Relaxed crystal structures

Sc2ZnN (P63/mmc), relaxed in PBEsol:
{"group": "P6_3/mmc", "cell": {"a": 3.172, "c": 14.137}, "sites": [["Sc", "4f", "1/3", "2/3", 0.0869], ["Zn", "2d", "1/3", "2/3", 0.75], ["N", "2a", 0, 0, 0]]}
